Relaxed crystal structures

CaO (Cmcm), relaxed in r2SCAN:
{"group": "Cmcm", "cell": {"a": 3.539, "b": 14.176, "c": 4.755}, "sites": [["Ca", "4c", 0, 0.0791, 0.25], ["Ca", "4c", 0, 0.3133, 0.25], ["O", "4c", 0, 0.9192, 0.25], ["O", "4c", 0, 0.6862, 0.25]]}

CaBi2O4 (P42/mbc), relaxed in r2SCAN:
{"group": "P4_2/mbc", "cell": {"a": 9.171, "c": 6.48}, "sites": [["Ca", "4d", 0, 0.5, 0.25], ["Bi", "8h", 0.1814, 0.1708, 0], ["O", "8g", 0.68, 0.18, 0.25], ["O", "8h", 0.0977, 0.6508, 0]]}
